Relaxed structures: I4/mmm In(110) on Fd-3m LuIr2(100)

5 cells of In(110) on 2 of LuIr2(100), with [1-13] along [001]; the film is strained by +0.5% and −0.4% in the plane and +0.3% along its normal. The learned potential PET-MAD placed the film on the substrate, for up to three pairs of terminations. DFT then relaxed up to 6 Å on each side of the interface, with the rest of the substrate held and the rest of the film rigid, and the same atoms of each slab alone.

The interface (In25Ir28Lu14), relaxed in r2SCAN+rVV10:
67
Lattice="5.2542 5.2542 0 -5.2542 5.2542 0 0 0 36" pbc="T T F"
Ir -2.622 6.09 6.517
Ir 2.632 6.09 6.517
Lu 0 5.191 7.112
Lu 0 10.446 7.112
Ir -1.367 2.583 7.991
Ir 1.376 2.581 7.99
Ir -1.367 7.837 7.991
Ir 1.376 7.835 7.99
Lu -2.625 5.152 8.956
Lu 2.629 5.152 8.956
Ir 0.004 1.331 9.823
Ir 0.004 3.95 9.773
Ir 0.004 6.586 9.823
Ir 0.004 9.205 9.773
Lu -2.625 7.843 10.753
Lu 2.629 7.843 10.753
Ir -3.941 5.254 11.676
Ir -1.314 5.254 11.676
Ir 1.314 5.254 11.676
Ir 3.941 5.254 11.676
Lu 0 2.627 12.605
Lu 0 7.881 12.605
Ir -2.64 3.924 13.519
Ir 2.631 3.923 13.534
Ir -2.633 6.533 13.553
Ir 2.631 6.532 13.554
Lu -5.22 5.235 14.448
Lu 0.032 5.242 14.445
Ir -1.3 2.65 15.381
Ir 1.327 2.617 15.403
Ir -1.296 7.86 15.398
Ir 1.332 7.854 15.397
Lu -2.533 5.237 16.277
Lu 2.712 5.229 16.277
Ir 0.033 1.241 17.169
Ir 0.104 6.501 17.226
Ir 0.101 9.177 17.241
Ir 0.102 3.927 17.268
Lu -2.508 2.602 18.063
Lu -2.514 7.86 18.078
Ir -3.667 5.314 18.987
Ir 1.585 5.243 19.086
In -1.12 5.233 19.472
In 4.146 5.164 19.464
In 0.243 2.561 19.808
In 0.303 7.904 19.855
In 2.581 6.955 21.449
In -3.107 5.943 21.627
In 2.017 3.977 21.826
In -0.984 3.872 22.68
In -0.647 7.387 22.742
In 4.815 5.281 22.864
In -0.803 1.934 25.276
In 3.401 4.036 25.276
In 0.248 5.087 25.276
In -2.904 6.138 25.276
In 1.299 8.239 25.276
In 1.3 2.98 27.617
In -1.852 4.031 27.617
In -5.005 5.082 27.617
In 2.351 6.132 27.617
In -0.802 7.183 27.617
In -0.801 1.933 29.959
In 3.402 4.035 29.959
In 0.249 5.086 29.959
In -2.903 6.136 29.959
In 1.3 8.238 29.959

The strained slab of I4/mmm In(110) alone (In25), relaxed in r2SCAN+rVV10:
25
Lattice="5.2542 5.2542 0 -5.2542 5.2542 0 0 0 22.4" pbc="T T F"
In -0.865 1.812 6.446
In 3.332 3.924 6.448
In 0.18 4.976 6.443
In -2.969 6.021 6.43
In 1.245 8.119 6.452
In 1.247 2.877 8.838
In -1.9 3.937 8.842
In 2.297 6.032 8.848
In -0.856 7.089 8.838
In 0.2 10.236 8.839
In -0.818 1.872 11.203
In 3.385 3.974 11.203
In 0.233 5.024 11.203
In -2.92 6.075 11.203
In 1.284 8.177 11.203
In 1.285 2.917 13.544
In -1.868 3.968 13.544
In 2.335 6.07 13.544
In -0.817 7.121 13.544
In 0.234 10.273 13.544
In -0.817 1.87 15.886
In 3.387 3.972 15.886
In 0.234 5.023 15.886
In -2.918 6.074 15.886
In 1.285 8.176 15.886

The interface (In25Ir28Lu14), relaxed in r2SCAN+rVV10:
67
Lattice="5.2542 5.2542 0 -5.2542 5.2542 0 0 0 38.4" pbc="T T F"
Lu -0.013 2.625 7.657
Lu -0.013 7.879 7.657
Ir -2.623 4.031 8.398
Ir 2.631 4.031 8.398
Ir -2.625 6.47 8.401
Ir 2.629 6.47 8.401
Lu -0.009 5.251 9.446
Lu 5.246 5.251 9.446
Ir -1.341 2.628 10.238
Ir 1.318 2.627 10.215
Ir -1.341 7.883 10.238
Ir 1.318 7.881 10.215
Lu -2.634 5.252 11.221
Lu 2.621 5.252 11.221
Ir 0.002 1.31 12.09
Ir 0.001 3.935 12.095
Ir 0.002 6.564 12.09
Ir 0.001 9.189 12.095
Lu -2.627 2.627 13.031
Lu 2.627 2.627 13.031
Ir -3.941 5.254 13.96
Ir -1.314 5.254 13.96
Ir 1.314 5.254 13.96
Ir 3.941 5.254 13.96
Lu 0.005 2.647 14.895
Lu 0.003 7.874 14.896
Ir -2.705 3.936 15.836
Ir 2.646 3.944 15.791
Ir -2.576 6.554 15.813
Ir 2.627 6.559 15.823
Lu 0.006 0.007 16.724
Lu 0.017 5.287 16.788
Ir 1.348 2.609 17.614
Ir -1.273 2.671 17.613
Ir -1.277 7.938 17.667
Ir 1.328 7.813 17.779
Lu -2.631 5.245 18.545
Lu 2.662 5.255 18.549
Ir -0.003 1.315 19.432
Ir 0.101 4.085 19.402
Ir 0.065 9.335 19.485
Ir -0.301 6.634 19.731
In -2.428 2.583 20.264
In 2.389 2.592 20.3
In 1.519 5.23 21.611
In -1.564 5.014 21.672
In 0.145 0.588 21.969
In -0.202 8.1 21.998
In 2.324 7.595 23.564
In 0.013 3.277 23.654
In 3.328 4.317 23.953
In -2.789 6.338 23.983
In 1.372 3.11 26.327
In -1.781 4.161 26.327
In -4.933 5.212 26.327
In 2.423 6.262 26.327
In -0.73 7.313 26.327
In -0.729 2.054 28.668
In 3.475 4.155 28.668
In 0.322 5.206 28.668
In -2.831 6.257 28.668
In 1.373 8.359 28.668
In 1.373 3.109 31.01
In -1.78 4.159 31.01
In -4.932 5.21 31.01
In 2.424 6.261 31.01
In -0.729 7.312 31.01

The interface (In25Ir28Lu14), relaxed in r2SCAN+rVV10:
67
Lattice="5.2542 5.2542 0 -5.2542 5.2542 0 0 0 35.84" pbc="T T F"
Ir -2.627 4.011 6.532
Ir 2.627 4.011 6.532
Ir -2.631 6.49 6.529
Ir 2.623 6.49 6.529
Lu -0.005 5.254 7.198
Lu 5.249 5.254 7.198
Ir -1.311 2.627 8.268
Ir 1.302 2.626 8.258
Ir -1.311 7.882 8.268
Ir 1.302 7.88 8.258
Lu -2.631 5.253 9.119
Lu 2.623 5.253 9.119
Ir 0.002 1.295 10.083
Ir 0.001 3.958 10.081
Ir 0.002 6.55 10.083
Ir 0.001 9.213 10.081
Lu 2.627 2.626 11.02
Lu 2.627 7.88 11.02
Ir -3.941 5.254 11.953
Ir -1.314 5.254 11.953
Ir 1.314 5.254 11.953
Ir 3.941 5.254 11.953
Lu 0 2.627 12.882
Lu 0 7.881 12.882
Ir -2.621 3.932 13.81
Ir 2.627 3.924 13.812
Ir -2.634 6.572 13.813
Ir 2.632 6.575 13.821
Lu 0.003 5.252 14.694
Lu -0.004 10.503 14.678
Ir -1.321 2.635 15.72
Ir 1.282 2.627 15.693
Ir -1.323 7.859 15.712
Ir 1.283 7.89 15.675
Lu 2.634 5.248 16.425
Lu -2.63 5.254 16.411
Ir -0.02 1.238 17.531
Ir 0.042 6.507 17.537
Ir -0.037 9.242 17.524
Ir 0.017 3.974 17.579
Lu -2.633 2.681 18.212
Lu -2.67 7.83 18.227
In 1.875 5.286 19.502
In -4.183 5.224 19.715
In -1.341 5.248 19.717
In -0.1 7.86 20.005
In -0.064 2.603 20.115
In 2.751 3.669 21.869
In 3.039 6.814 22.052
In -3.233 6.116 22.498
In -0.242 4.797 22.634
In 0.626 8.518 22.794
In 0.766 2.986 25.077
In -2.386 4.037 25.077
In 4.97 5.088 25.077
In 1.817 6.138 25.077
In -1.335 7.189 25.077
In -1.334 1.93 27.418
In 2.869 4.032 27.418
In -0.284 5.082 27.418
In -3.436 6.133 27.418
In 0.767 8.235 27.418
In 0.768 2.985 29.76
In -2.385 4.035 29.76
In 4.971 5.086 29.76
In 1.818 6.137 29.76
In -1.334 7.188 29.76
